Relaxed structures: amorphous SiO2/HfO2 with an oxide layer of 50% In and 50% Lu

Each slab has the added oxide between SiO2 below and HfO2 above. Learned potentials melted, quenched and relaxed it. DFT then relaxed only its middle, for up to 12 steps.

A slab (Hf24In4Lu4O108Si24), relaxed in r2SCAN:
164
Lattice="10.5 0 0 0 10.5 0 0 0 29" pbc="T T F"
O 8.038 7.598 5.302
O 9.515 9.741 5.324
O 1.297 8.131 5.387
O 1.614 5.299 5.505
O 1.598 0.231 5.552
O 8.597 4.931 5.687
O 2.584 2.646 5.801
O 6.602 9.758 5.781
Si 8.099 9.102 5.932
Si 0.568 9.525 5.885
Si 1.216 6.733 6.228
O 4.185 0.449 6.263
O 0.085 3.268 6.299
Si 1.607 3.85 6.309
Si 8.619 6.443 6.266
Si 2.69 1.112 6.384
O 10.165 6.702 6.667
Si 9.147 3.828 6.763
O 7.977 2.748 6.929
Si 5.559 10.349 6.92
O 8.351 9.051 7.544
O 0.426 9.484 7.511
O 7.773 6.522 7.638
O 2.138 6.81 7.563
O 6.371 1.012 7.668
O 2.039 4.202 7.828
O 2.243 1.185 7.954
O 9.152 0.88 8.129
Si 7.746 1.691 8.124
O 5.19 9.317 8.152
O 9.245 4.48 8.271
Si 9.56 9.828 8.299
Si 2.451 5.575 8.576
Si 8.066 5.465 8.819
O 4.051 5.562 8.821
O 6.657 4.666 8.898
Si 2.188 0.681 9.484
O 7.428 2.148 9.617
Si 5.221 4.736 9.612
O 3.09 9.841 9.644
O 4.916 3.156 9.746
O 9.512 8.964 9.68
Si 4.699 9.645 9.68
O 1.653 5.67 9.982
O 0.673 0.43 10.071
O 8.434 6.421 10.101
O 5.414 0.497 10.254
O 2.803 1.801 10.444
Si 5.98 2.055 10.377
Si 8.972 7.846 10.705
O 4.962 8.352 10.664
O 5.445 5.652 10.969
Si 2.121 5.446 11.522
Si 4.75 7.004 11.536
Si 0.22 0.661 11.646
O 7.876 8.634 11.65
O 2.776 4.005 11.736
O 10.175 7.503 11.71
O 9.103 0.533 11.828
O 6.289 2.555 11.838
O 3.197 6.641 11.823
Si 2.47 2.411 11.907
O 0.847 2.095 12.111
O 0.937 5.491 12.617
O 0.891 10.018 12.573
Si 8.107 9.963 12.579
O 5.421 7.271 13.04
O 6.657 0.004 13.081
O 3.375 1.801 13.05
Si 0.096 6.795 13.096
Lu 5.441 2.052 13.613
O 1.158 7.748 13.87
Si 1.544 9.308 13.86
O 3.142 9.556 13.86
O 8.816 9.622 14.031
O 9.417 6.447 14.11
Lu 5.218 9.236 14.16
O 4.63 3.913 14.306
In 5.586 5.67 14.318
O 4.88 0.653 15.094
O 7.179 2.148 15.155
O 1.215 9.928 15.337
Hf 8.184 0.353 15.569
O 7.247 5.572 15.58
Lu 8.462 7.612 15.568
O 6.793 9.1 15.672
Hf 3.086 0.205 15.803
In 3.253 4.017 15.831
In 8.304 3.686 15.922
O 9.658 1.894 15.973
O 2.266 2.168 15.999
O 4.429 5.929 16.065
O 4.167 8.898 16.241
O 9.313 9.485 16.594
Hf 0.661 2.217 17.356
O 1.767 4.238 17.438
O 9.217 6.899 17.422
O 7.135 0.421 17.542
Hf 5.626 9.295 17.477
O 1.833 0.293 17.632
O 4.402 0.57 17.639
O 4.416 3.755 17.605
Hf 5.64 5.592 17.616
O 7.01 3.972 17.66
O 9.688 3.796 17.779
O 6.544 7.422 17.755
O 1.451 7.574 17.777
Hf 0.366 9.341 17.839
Lu 5.749 2.153 18.076
In 0.346 5.722 18.082
O 10.008 0.874 18.483
O 4.149 5.92 18.95
O 4.178 9.023 19.07
Hf 3.117 0.436 19.235
Hf 3.053 3.924 19.194
Hf 8.153 7.378 19.166
Hf 2.873 7.504 19.239
Hf 8.302 0.24 19.256
Hf 8.269 4.12 19.29
O 9.459 8.968 19.28
O 1.691 2.321 19.404
O 4.245 2.197 19.632
O 6.869 5.606 19.632
O 6.942 9.197 19.643
O 7.325 2.164 19.654
O 1.749 5.628 19.735
O 9.403 5.739 19.668
O 1.686 9.284 19.724
O 2.851 0.436 21.336
O 8.102 0.435 21.34
O 2.849 3.936 21.338
O 8.101 3.935 21.342
O 2.852 7.436 21.334
O 8.103 7.434 21.34
O 0.323 0.435 21.528
O 5.574 0.436 21.532
O 0.321 3.936 21.532
O 5.571 3.933 21.532
O 0.323 7.436 21.531
O 5.575 7.434 21.531
Hf 1.437 2.187 21.819
Hf 6.689 2.186 21.824
Hf 1.437 5.687 21.818
Hf 6.688 5.684 21.822
Hf 1.439 9.186 21.817
Hf 6.689 9.185 21.822
Hf 4.101 0.434 22.922
Hf 9.354 0.434 22.923
Hf 4.1 3.933 22.922
Hf 9.351 3.935 22.926
Hf 4.102 7.434 22.919
Hf 9.352 7.435 22.924
O -0.001 2.184 23.346
O 2.806 2.187 23.294
O 5.248 2.184 23.349
O 8.058 2.187 23.299
O 2.805 5.69 23.293
O 5.246 5.683 23.344
O 8.056 5.687 23.298
O 10.499 5.686 23.347
O 0 9.185 23.345
O 2.807 9.188 23.291
O 5.248 9.184 23.345
O 8.057 9.188 23.297

A slab (Hf24In4Lu4O108Si24), relaxed in r2SCAN:
164
Lattice="10.5 0 0 0 10.5 0 0 0 29" pbc="T T F"
O 6.117 7.909 5.238
O 3.55 8.438 5.176
O 8.722 7.001 5.409
O 0.806 8.001 5.371
O 2.307 5.9 5.618
O 5.354 0.035 5.835
Si 2.321 7.546 5.798
O 6.654 5.325 5.879
Si 4.986 8.916 5.863
Si 7.18 6.887 5.968
O 6.625 2.439 6.24
Si 10.06 7.42 6.275
O 7.717 10.283 6.704
Si 6.469 0.862 6.76
O 0.992 3.598 6.811
Si 6.401 3.985 6.821
Si 1.484 5.181 6.866
O 0.138 6.085 7.036
O 9.618 8.591 7.327
O 4.889 4.062 7.391
O 2.421 7.739 7.413
O 7.299 7.582 7.454
O 4.834 8.659 7.469
Si 8.091 9.01 7.691
O 7.447 4.266 8.02
Si 1.266 2.675 8.146
O 2.571 5.163 8.092
O 0.709 1.144 8.259
O 2.889 2.609 8.337
Si 3.432 8.661 8.263
O 2.777 10.134 8.256
O 6.251 1.048 8.385
Si 3.678 4.028 8.457
Si 1.532 0.098 9.173
O 7.816 9.502 9.187
O 0.238 3.291 9.309
O 8.685 1.417 9.404
Si 7.336 0.522 9.514
Si 7.591 4.921 9.544
O 3.723 8.094 9.69
O 0.861 9.283 9.791
O 8.564 6.176 9.92
O 4.095 3.977 10.032
O 6.106 5.315 10.007
Si 9.459 2.648 10.138
O 8.232 3.67 10.419
O 1.855 1.015 10.564
O 6.583 0.502 10.911
Si 4.98 4.97 11.189
Si 3.865 7.918 11.274
O 10.22 7.656 11.428
Si 0.863 8.739 11.356
O 10.052 1.998 11.519
Lu 3.483 2.237 11.516
O 4.27 6.398 11.515
Si 9.083 6.492 11.497
O 2.364 8.284 11.818
O 5.113 8.827 11.771
Si 0.811 1.093 11.955
O 9.705 5.139 12.096
O 0.478 10.058 12.239
Si 5.778 10.282 12.165
O 4.576 0.811 12.391
O 3.804 4.125 12.369
O 6.039 4.472 12.373
O 7.838 6.844 12.506
O 1.815 1.874 12.954
Lu 8.084 4.546 13.244
O 6.963 9.979 13.238
Si 4.768 4.239 13.731
O 5.521 2.804 14.141
Lu 6.508 7.727 14.133
O 8.568 2.735 14.305
O 5.247 5.703 14.399
In 7.907 0.814 14.51
O 4.941 9.007 14.561
O 9.748 0.074 14.675
O 3.348 4.053 14.822
In 2.194 2.107 15.089
O 8.678 5.389 15.084
O 10.46 8.099 15.435
O 1.739 10.312 15.428
Si 5.326 2.263 15.69
Si 0.169 9.699 15.661
O 3.991 1.31 15.775
O 3.298 7.406 15.899
Hf 3.668 9.332 15.974
O 6.527 1.193 16.08
In 9.332 3.575 16.07
Hf 3.983 5.623 16.114
O 7.423 7.68 16.067
O 5.407 3.729 16.425
Hf 9.305 6.799 16.396
O 0.722 2.618 16.498
O 10.462 5.171 17.012
O 10.305 10.016 17.211
O 5.19 9.306 17.489
O 5.274 5.985 17.636
O 8.16 2.897 17.677
O 2.707 5.44 17.707
O 2.632 9.557 17.822
O 7.819 5.804 17.856
Lu 1.386 0.733 18.044
O 2.685 2.509 18.028
Hf 1.339 4.083 18.144
Hf 6.564 7.661 18.129
Hf 6.356 0.444 18.217
Hf 6.382 4.197 18.21
O 7.657 9.393 18.197
O 5.62 2.306 18.369
O 9.857 7.416 18.499
In 9.428 9.405 19.218
O 10.228 0.885 19.4
O 10.222 4.072 19.406
Hf 8.937 2.407 19.521
Hf 9.016 5.861 19.504
Hf 3.714 5.973 19.481
O 4.972 7.647 19.486
Hf 3.68 9.258 19.465
O 4.924 0.382 19.622
Hf 3.961 2.309 19.561
O 4.905 4.283 19.61
O 7.565 0.924 19.841
O 7.644 4.166 19.938
O 7.605 7.368 19.915
O 2.466 0.659 19.954
O 2.358 4.255 19.952
O 2.451 7.586 19.956
O 3.57 2.407 21.583
O 8.819 2.405 21.582
O 3.571 5.896 21.582
O 8.819 5.902 21.581
O 3.573 9.397 21.577
O 8.825 9.399 21.581
O 1.04 2.4 21.772
O 6.29 2.402 21.776
O 1.041 5.899 21.773
O 6.291 5.899 21.778
O 1.045 9.4 21.78
O 6.296 9.398 21.77
Hf 2.157 0.651 22.062
Hf 7.408 0.652 22.058
Hf 2.16 4.151 22.064
Hf 7.409 4.151 22.064
Hf 2.16 7.649 22.06
Hf 7.411 7.649 22.063
Hf 4.822 2.4 23.169
Hf 10.071 2.4 23.166
Hf 4.822 5.898 23.169
Hf 10.073 5.899 23.167
Hf 4.825 9.397 23.162
Hf 10.072 9.399 23.169
O 3.525 0.652 23.533
O 8.773 0.654 23.534
O 3.526 4.157 23.542
O 8.777 4.157 23.54
O 3.529 7.65 23.532
O 8.779 7.652 23.539
O 5.967 0.647 23.583
O 0.716 0.651 23.591
O 0.72 4.147 23.59
O 5.97 4.146 23.593
O 0.722 7.647 23.59
O 5.972 7.651 23.59

A slab (Hf24In4Lu4O108Si24), relaxed in r2SCAN:
164
Lattice="10.5 0 0 0 10.5 0 0 0 29" pbc="T T F"
O 10.174 3.996 5.221
O 0.719 6.55 5.289
O 10.313 9.225 5.382
O 7.575 3.194 5.523
O 9.475 1.37 5.613
O 2.319 4.42 5.6
O 6.128 1.006 5.699
Si 9.132 2.937 5.93
O 4.923 3.544 5.874
Si 0.816 5 5.853
Si 0.765 8.012 5.993
O 4.152 6.164 6.142
O 2.261 8.677 6.053
Si 6.217 2.586 6.2
Si 10.264 0.127 6.266
O 5.412 8.695 6.276
Si 3.755 4.588 6.372
O 3.888 0.28 6.452
O 1.303 0.606 6.482
Si 5.433 10.312 6.594
Si 2.505 10.096 6.855
Si 4.936 7.294 7.018
O 9.269 3.171 7.534
O 0.504 5.069 7.452
O 6.242 6.45 7.466
O 0.287 7.834 7.537
O 9.679 10.195 7.729
O 6.409 2.52 7.826
O 3.454 4.271 7.936
O 8.171 8.088 7.887
O 6.099 10.469 8.076
Si 9.75 4.507 8.319
O 4.032 7.667 8.323
Si 9.619 8.668 8.287
O 8.523 5.543 8.445
O 2.544 9.824 8.447
Si 7.463 6.754 8.458
Si 6.594 1.3 8.887
O 2.367 2.286 9.341
Si 2.821 3.802 9.336
Si 3.337 8.675 9.342
O 8.126 1.457 9.415
O 9.855 3.651 9.741
O 9.851 8.844 9.874
O 1.734 4.833 10.039
O 6.976 6.935 9.986
O 2.294 7.787 10.188
O 5.767 1.446 10.275
Si 9.234 2.23 10.321
O 4.193 3.855 10.265
O 4.234 9.496 10.338
Lu 3.731 1.017 10.354
O 10.299 1.011 10.592
Si 10.025 9.969 11.066
Si 6.879 6.42 11.518
Si 1.402 5.136 11.617
Si 4.376 4.513 11.703
O 5.275 5.903 11.7
Si 1.818 8.018 11.708
O 8.57 2.753 11.765
O 8.057 5.326 11.763
O 0.945 9.43 11.783
O 0.972 6.671 11.975
O 8.797 9.887 12.063
O 0.135 4.331 12.218
O 2.881 4.858 12.288
O 3.926 0.988 12.458
Si 9.02 4.188 12.481
O 6.853 7.6 12.603
O 5.194 3.527 12.651
Lu 5.98 1.443 12.832
O 2.919 8.337 12.847
Lu 2.337 0.016 13.438
O 0.502 1.024 13.623
Lu 4.741 7.243 13.666
In 8.316 8.742 13.666
O 6.533 9.974 14.024
O 8.758 4.269 14.07
O 6.282 5.795 14.633
In 4.864 4.133 14.702
O 3.65 5.884 14.743
O 5.886 2.304 14.77
O 9.044 7.162 14.848
Si 10.024 0.756 14.859
O 8.537 1.403 14.919
O 9.802 9.603 15.049
O 4.516 8.742 15.216
O 3.023 3.317 15.32
O 2.658 0.206 15.471
Hf 8.022 5.493 15.455
Si 5.967 9.484 15.468
O 6.774 8.2 16.119
O 0.295 1.348 16.204
Hf 7.189 2.027 16.304
O 1.401 7.081 16.353
Hf 2.273 1.982 16.543
In 2.544 5.286 16.469
In 2.603 8.896 16.53
O 6.094 0.19 16.55
O 7.034 4.066 16.625
Hf 9.963 7.934 16.585
O 9.067 6.188 17.309
O 4.418 5.745 17.433
O 0.815 9.319 17.437
Hf 5.537 7.476 17.57
O 3.789 1.501 17.733
O 8.704 1.809 17.747
O 2.229 3.681 17.806
O 8.901 9.288 17.778
O 4.117 8.919 17.896
Hf 10.267 0.455 18.049
O 6.159 2.253 18.18
Hf 5.6 4.286 18.424
Hf 5.241 0.184 18.567
O 6.635 6.139 18.577
O 1.35 1.416 18.652
O 6.262 8.736 18.959
Hf 8.474 5.616 19.417
Hf 2.929 2.326 19.493
Hf 7.908 2.257 19.575
Hf 8.066 9.257 19.604
O 6.874 0.486 19.768
O 4.252 3.836 19.83
O 7.023 4.08 19.769
O 9.41 0.456 19.931
O 9.451 3.939 19.909
O 4.063 0.697 20.047
O 9.089 7.471 19.967
O 2.939 2.257 21.64
O 8.189 2.259 21.645
O 2.93 5.742 21.643
O 8.18 5.743 21.645
O 2.937 9.246 21.642
O 8.189 9.246 21.643
O 0.213 2.248 21.835
O 5.464 2.252 21.837
O 0.207 5.745 21.839
O 5.456 5.751 21.844
O 0.213 9.243 21.831
O 5.459 9.247 21.838
Hf 4.348 0.501 22.126
Hf 9.6 0.495 22.125
Hf 4.343 3.999 22.13
Hf 9.59 3.995 22.13
Hf 4.343 7.498 22.13
Hf 9.595 7.494 22.127
Hf 1.68 2.248 23.223
Hf 6.931 2.251 23.227
Hf 1.675 5.743 23.227
Hf 6.927 5.748 23.23
Hf 1.679 9.243 23.222
Hf 6.929 9.248 23.224
O 0.532 0.493 23.65
O 2.971 0.5 23.591
O 8.223 0.5 23.591
O 2.967 3.997 23.601
O 8.217 3.999 23.606
O 2.967 7.496 23.598
O 8.219 7.496 23.596
O 5.783 0.499 23.653
O 0.525 3.995 23.656
O 5.776 3.999 23.659
O 0.528 7.496 23.655
O 5.778 7.503 23.66

A slab (Hf24In4Lu4O108Si24), relaxed in r2SCAN:
164
Lattice="10.5 0 0 0 10.5 0 0 0 29" pbc="T T F"
O 3.506 0.895 5.179
O 6.03 0.002 5.307
O 0.724 1.404 5.33
O 8.492 1.073 5.408
O 3.828 8.836 5.619
Si 4.524 10.298 5.843
Si 2.151 1.126 6.062
Si 9.848 1.529 6.187
O 7.426 4.479 6.236
O 1.508 7.546 6.18
Si 7.138 0.727 6.252
O 4.62 3.964 6.292
O 1.972 4.996 6.389
O 9.909 5.659 6.47
O 9.697 3.078 6.594
Si 2.565 8.672 6.663
O 6.497 2.115 6.823
O 1.912 10.171 6.784
Si 6.124 3.7 6.895
Si 8.919 4.444 6.942
Si 0.924 6.165 6.854
O 2.488 2.455 6.958
Si 3.104 3.962 6.959
O 7.571 10.186 7.436
O 4.598 0.019 7.481
O 9.974 0.565 7.5
O 3.237 8.404 8.137
Si 8.942 10.105 8.318
O 6.092 4.233 8.438
O 3.309 4.565 8.424
O 0.801 6.593 8.423
O 8.658 4.427 8.56
O 9.435 8.549 8.553
Si 4.135 9.627 8.766
Si 7.312 4.67 9.44
Si 10.337 7.429 9.396
O 8.77 0.325 9.742
O 5.212 9.128 9.844
O 3.035 10.405 9.809
Si 3.077 4.079 9.918
O 7.106 6.188 10.04
O 3.857 2.635 10.086
O 1.469 4.123 10.162
O 9.869 6.12 10.249
O 0.597 8.312 10.503
O 0.723 0.968 10.726
O 7.441 3.693 10.71
O 3.888 5.104 10.876
Si 0.417 5.078 11.013
Si 2.172 0.309 11.142
Si 9.637 0.664 11.065
O 5.519 0.67 11.399
Si 4.461 1.94 11.444
Si 5.502 9.474 11.443
Si 7.05 6.835 11.542
O 6.801 8.448 11.585
O 9.913 4.076 11.762
O 8.85 1.788 11.868
Si 8.477 3.365 11.937
O 1.362 5.922 11.97
Si 0.376 8.84 12.014
O 9.618 9.846 12.001
O 3.1 1.291 12.085
Si 4.687 4.849 12.243
O 1.775 9.633 12.235
O 5.012 3.224 12.324
O 5.833 6.034 12.318
O 8.391 6.578 12.405
O 4.591 9.068 12.734
O 7.771 3.702 13.309
O 0.048 7.88 13.283
O 3.805 5.247 13.542
Si 9.208 6.963 13.753
In 1.7 6.062 13.921
In 4.624 7.463 14.218
O 6.684 0.528 14.413
O 10.064 5.736 14.412
O 8.247 7.704 14.776
Lu 7.324 2.495 14.884
Lu 4.553 0.27 15.005
O 9.432 10.134 15.046
O 2.603 7.478 15.109
O 2.064 4.309 15.166
O 2.436 0.588 15.399
O 5.198 2.622 15.387
O 5.442 5.896 15.404
O 5.581 8.842 15.467
Hf 7.638 9.574 15.455
In 0.82 9.924 15.538
Hf 4.095 4.399 15.593
O 9.322 2.516 15.66
In 0.041 4.153 15.683
O 7.458 0.63 17.122
O 4.346 0.527 17.181
O 3.655 5.672 17.171
O 0.402 5.841 17.202
O 0.555 8.459 17.214
O 0.385 0.606 17.339
O 7.713 5.907 17.32
Lu 5.788 7.084 17.279
O 7.714 8.523 17.31
O 4.011 3.208 17.43
O 7.38 3.159 17.37
Lu 2.298 1.734 17.463
O 0.53 3.159 17.481
O 3.884 8.291 17.513
Hf 2.242 7.139 17.598
Hf 9.245 1.87 17.668
Hf 5.738 1.938 17.767
Hf 9.271 7.049 17.763
Hf 7.464 4.578 18.886
O 5.68 5.605 18.905
Hf 4.102 9.71 18.899
Hf 0.528 9.764 18.936
O 2.34 0.3 19.001
Hf 0.546 4.512 18.991
Hf 3.906 4.554 18.971
Hf 7.48 9.77 18.951
O 9.195 0.383 19.137
O 2.181 5.737 19.143
O 5.82 0.469 19.191
O 9.295 5.665 19.239
O 9.213 3.117 19.316
O 2.106 8.321 19.349
O 5.826 8.423 19.328
O 5.716 3.136 19.401
O 2.249 3.163 19.401
O 9.313 8.348 19.352
O 0.5 4.274 21.039
O 3.985 4.274 21.039
O 7.49 4.273 21.035
O 0.499 9.525 21.043
O 3.994 9.523 21.047
O 7.498 9.524 21.049
O 0.5 1.747 21.242
O 3.997 1.747 21.24
O 7.501 1.748 21.237
O 0.493 6.999 21.235
O 3.993 6.998 21.24
O 7.494 6.998 21.232
Hf 2.248 2.865 21.527
Hf 5.747 2.863 21.521
Hf 9.251 2.862 21.524
Hf 2.243 8.115 21.528
Hf 5.745 8.115 21.531
Hf 9.245 8.115 21.527
Hf 0.499 0.276 22.631
Hf 3.999 0.278 22.631
Hf 7.5 0.281 22.631
Hf 0.493 5.529 22.624
Hf 3.991 5.525 22.625
Hf 7.492 5.528 22.62
O 2.244 4.235 23.001
O 5.74 4.234 22.99
O 9.244 4.237 22.991
O 2.246 9.484 23.003
O 5.748 9.485 23.004
O 9.252 9.485 23.001
O 2.25 1.427 23.058
O 5.751 1.427 23.05
O 9.249 1.428 23.057
O 2.24 6.678 23.054
O 5.745 6.675 23.052
O 9.241 6.677 23.051

A slab (Hf24In4Lu4O108Si24), relaxed in r2SCAN:
164
Lattice="10.5 0 0 0 10.5 0 0 0 29" pbc="T T F"
O 4.682 3.587 5.293
O 3.889 1.062 5.378
O 7.399 4.626 5.405
O 5.248 6.187 5.371
O 4.439 8.883 5.468
O 2.062 2.992 5.73
O 0.279 1.008 5.81
Si 5.783 4.693 5.789
Si 3.622 2.554 6.016
O 9.86 3.636 5.981
O 9.553 6.292 6.139
O 8.658 9.953 6.066
Si 5.192 7.603 6.165
Si 4.602 10.347 6.175
O 6.201 0.14 6.342
Si 0.587 2.57 6.302
Si 8.778 4.847 6.306
O 6.732 8.081 6.443
O 0.325 8.695 6.577
Si 10.162 10.208 6.607
Si 7.301 9.563 6.845
Si 10.303 7.266 7.231
O 5.727 4.439 7.381
O 4.367 7.405 7.536
O 3.867 2.398 7.636
O 4.069 10.345 7.72
O 1.017 6.368 7.847
O 0.714 2.523 7.918
O 8.222 4.952 7.852
O 10.142 0.188 8.161
O 7.586 9.566 8.448
Si 6.739 4.906 8.539
O 9.318 7.638 8.475
Si 4.22 1.172 8.662
Si 10.347 1.604 8.929
O 2.18 8.482 8.935
Si 4.479 6.776 9.009
O 8.816 2.103 9.098
O 5.922 6.117 9.243
Si 1.767 6.909 9.199
O 5.673 1.284 9.341
O 3.126 5.987 9.34
Si 8.423 8.614 9.481
O 6.855 3.818 9.707
O 3.322 0.365 9.854
O 4.495 8.193 10.004
Si 3.151 9.239 10.01
O 0.734 1.576 10.273
Si 8.032 2.888 10.253
O 9.341 9.616 10.433
O 7.466 7.912 10.54
O 1.058 6.934 10.655
Si 5.68 1.38 10.98
O 9.135 3.738 11.008
O 7.268 1.856 11.292
O 4.562 2.446 11.364
O 2.492 8.974 11.473
O 5.523 0.029 11.89
Si 0.889 1.646 11.894
Si 1.442 7.841 11.985
Lu 6.018 8.389 11.976
Si 9.529 9.802 12.02
O 10.054 0.815 12.365
O 0.769 3.186 12.424
Si 9.841 4.012 12.431
O 0.048 8.622 12.525
O 2.124 0.954 12.597
O 10.031 5.559 12.569
O 4.584 7.17 13.038
O 8.249 9.875 13.013
In 3.891 1.635 13.145
O 1.875 7.047 13.304
Lu 7.697 1.522 13.571
O 8.923 3.265 13.562
O 7.205 7.758 13.722
O 5.749 2.274 13.823
In 0.022 6.618 14.185
Si 4.119 6.387 14.337
O 3.535 4.828 14.416
O 5.742 5.694 14.812
O 8.391 5.678 14.777
Si 7.109 6.597 14.821
Lu 8.431 9.112 15.116
O 3.555 2.33 15.212
Hf 5.265 3.648 15.205
O 7.606 0.506 15.448
In 1.905 3.679 15.399
In 9.164 3.917 15.619
O 0.249 2.34 15.673
O 0.444 5.171 15.665
O 3.732 7.144 15.72
O 7.181 3.087 15.825
O 10.143 7.864 15.793
O 7.2 7.581 16.163
O 4.919 3.587 17.137
Hf 7.449 1.589 17.228
O 9.103 0.221 17.45
Hf 0.263 6.636 17.437
O 2.007 0.39 17.516
O 5.62 0.685 17.538
O 9.107 2.794 17.54
O 1.957 3.025 17.465
O 8.943 5.424 17.526
O 2.103 5.558 17.521
Hf 0.362 1.696 17.631
Lu 3.735 1.814 17.645
Hf 3.626 6.892 17.716
O 5.558 6.093 17.829
Hf 7.469 6.851 18.059
O 1.681 7.962 18.137
O 9.36 7.849 18.405
O 4.084 8.67 18.554
O 7.066 3.165 18.855
O 7.018 8.568 18.941
Hf 5.428 4.357 19.031
Hf 2.173 9.662 19.039
Hf 8.981 4.109 19.129
Hf 2.006 4.266 19.131
Hf 8.929 9.652 19.126
Hf 5.552 9.949 19.122
O 0.289 2.976 19.323
O 3.775 3.178 19.36
O 0.29 0.076 19.504
O 0.253 5.588 19.457
O 3.765 0.454 19.585
O 7.372 0.49 19.552
O 7.355 5.588 19.642
O 3.683 5.75 19.561
O 2.024 4.477 21.229
O 5.522 4.476 21.228
O 9.018 4.478 21.231
O 2.033 9.727 21.225
O 5.534 9.726 21.229
O 9.029 9.729 21.226
O 2.026 1.756 21.419
O 5.527 1.755 21.425
O 9.026 1.759 21.422
O 2.027 7.005 21.423
O 5.529 7.006 21.425
O 9.028 7.006 21.424
Hf 0.276 0.643 21.704
Hf 3.776 0.642 21.709
Hf 7.277 0.642 21.712
Hf 0.276 5.892 21.711
Hf 3.777 5.892 21.709
Hf 7.276 5.891 21.713
Hf 2.024 3.228 22.812
Hf 5.523 3.23 22.814
Hf 9.023 3.228 22.815
Hf 2.03 8.48 22.811
Hf 5.531 8.479 22.815
Hf 9.03 8.479 22.812
O 0.276 2.081 23.235
O 3.771 2.084 23.234
O 7.275 2.082 23.239
O 0.269 4.524 23.185
O 3.772 4.527 23.186
O 7.267 4.524 23.189
O 0.28 7.333 23.239
O 3.779 7.336 23.234
O 7.281 7.332 23.24
O 0.279 9.775 23.178
O 3.781 9.778 23.186
O 7.282 9.775 23.188

A slab (Hf24In4Lu4O108Si24), relaxed in r2SCAN:
164
Lattice="10.5 0 0 0 10.5 0 0 0 29" pbc="T T F"
O 6.951 3.549 5.204
O 6.337 0.711 5.274
O 8.089 6.135 5.53
O 4.456 2.57 5.575
O 9.718 8.455 5.587
Si 6.037 2.273 5.716
O 1.895 8.942 5.738
O 7.079 8.586 5.756
O 0.237 0.528 5.881
Si 8.378 7.651 6.122
O 2.039 2.406 6.211
Si 7.242 4.876 6.176
Si 0.393 9.435 6.18
O 4.548 9.423 6.246
Si 6.135 9.835 6.195
O 3.613 6.975 6.266
O 5.799 5.492 6.57
Si 3.227 8.515 6.593
O 9.952 2.892 6.702
Si 0.662 1.818 6.787
Si 3.451 2.865 6.83
O 3.433 4.455 7.112
Si 4.321 5.8 7.136
O 6.229 2.314 7.313
O 8.01 4.345 7.521
O 8.595 7.397 7.709
O 6.647 10.227 7.693
O 0.296 9.447 7.793
Si 8.977 3.139 7.985
O 3.767 2.085 8.248
O 2.76 8.645 8.167
Si 6.831 1.205 8.314
O 0.946 1.65 8.398
O 8.358 1.677 8.416
O 4.397 6.359 8.633
Si 1.286 8.733 8.855
O 0.512 7.299 9.031
Si 9.344 7.318 9.154
O 9.871 3.533 9.279
O 5.852 1.11 9.583
Si 0.701 2.683 9.618
Si 4.325 1.666 9.753
O 1.937 3.669 9.973
O 8.968 5.966 9.987
O 8.784 8.542 10.107
Si 4.155 6.419 10.226
O 1.251 9.508 10.247
O 3.167 0.659 10.268
O 2.552 6.174 10.46
O 0.588 1.597 10.787
Si 1.707 0.41 10.882
O 4.916 5.171 10.955
O 4.635 2.533 11.097
Si 1.914 4.843 11.125
O 4.59 7.727 11.107
Si 9.511 5.763 11.522
O 0.372 4.896 11.584
Si 8.94 8.502 11.747
O 9.937 7.251 12.016
O 9.538 9.944 12.199
O 2.842 4.498 12.417
O 1.626 0.314 12.49
Si 4.441 4.845 12.493
O 8.364 5.099 12.474
Si 5.301 2.141 12.572
O 6.905 1.751 12.741
O 7.63 8.281 12.681
Si 4.305 7.764 12.758
O 2.836 8.225 13.083
Si 0.103 0.132 13.216
O 4.533 0.917 13.245
O 5.232 3.655 13.233
O 4.753 6.24 13.301
O 9.998 1.542 13.661
Lu 8.432 3.226 13.658
O 5.212 8.779 13.699
Lu 6.911 10.224 13.687
Lu 2.988 10.107 14.139
In 7.632 6.406 14.156
O 0.694 9.684 14.351
O 10.186 3.955 14.524
O 9.512 6.882 14.752
O 8.552 10.105 15.137
O 7.489 4.387 15.188
In 0.457 2.298 15.5
O 2.09 1.016 15.606
O 6.123 0.098 15.656
In 0.335 5.501 15.653
Lu 10.122 8.596 15.735
O 6.794 7.3 15.824
In 5.247 8.665 15.902
O 1.708 3.93 16.243
O 1.348 7.189 16.202
O 3.327 9.299 16.206
O 8.818 2.093 16.388
Hf 7.748 0.316 16.84
Hf 7.796 3.808 17.103
O 9.16 5.645 17.296
O 8.752 8.867 17.441
Hf 2.267 0.236 17.453
O 6.542 2.203 17.639
O 0.781 9.27 17.621
O 0.808 1.867 17.743
O 6.567 5.38 17.835
O 6.233 8.959 17.782
Hf 7.53 7.233 17.86
Hf 2.124 7.542 17.995
Hf 2.131 3.542 18.105
O 3.402 1.682 18.274
O 1.411 5.539 18.272
O 4.021 6.985 18.456
O 3.955 4.033 18.715
O 3.132 9.365 18.788
O 8.774 0.419 18.853
O 8.999 3.679 18.876
Hf 5.194 2.148 19.125
Hf 10.108 5.494 19.178
Hf 9.963 9.135 19.215
Hf 10.009 1.923 19.307
Hf 5.176 5.474 19.268
Hf 4.957 8.94 19.318
O 8.921 7.209 19.373
O 5.773 0.285 19.73
O 6.231 7.277 19.745
O 0.911 7.516 19.674
O 0.723 0.247 19.811
O 0.893 3.629 19.771
O 6.189 3.755 19.865
O 4.907 2.025 21.405
O 10.159 2.024 21.398
O 4.908 5.524 21.406
O 10.159 5.525 21.4
O 4.909 9.023 21.405
O 10.159 9.024 21.4
O 2.186 2.019 21.6
O 7.434 2.019 21.601
O 2.186 5.519 21.599
O 7.435 5.52 21.6
O 2.187 9.02 21.597
O 7.437 9.018 21.601
Hf 1.074 0.269 21.884
Hf 6.323 0.268 21.89
Hf 1.074 3.769 21.883
Hf 6.322 3.77 21.889
Hf 1.073 7.269 21.883
Hf 6.323 7.269 21.889
Hf 3.659 2.018 22.99
Hf 8.911 2.019 22.984
Hf 3.658 5.519 22.989
Hf 8.91 5.519 22.985
Hf 3.659 9.018 22.988
Hf 8.911 9.017 22.987
O 2.514 0.269 23.412
O 4.955 0.271 23.361
O 7.766 0.269 23.412
O 10.206 0.273 23.357
O 2.513 3.77 23.411
O 4.955 3.771 23.363
O 7.766 3.77 23.411
O 10.206 3.77 23.355
O 2.513 7.269 23.41
O 4.954 7.272 23.363
O 7.765 7.268 23.414
O 10.207 7.272 23.357
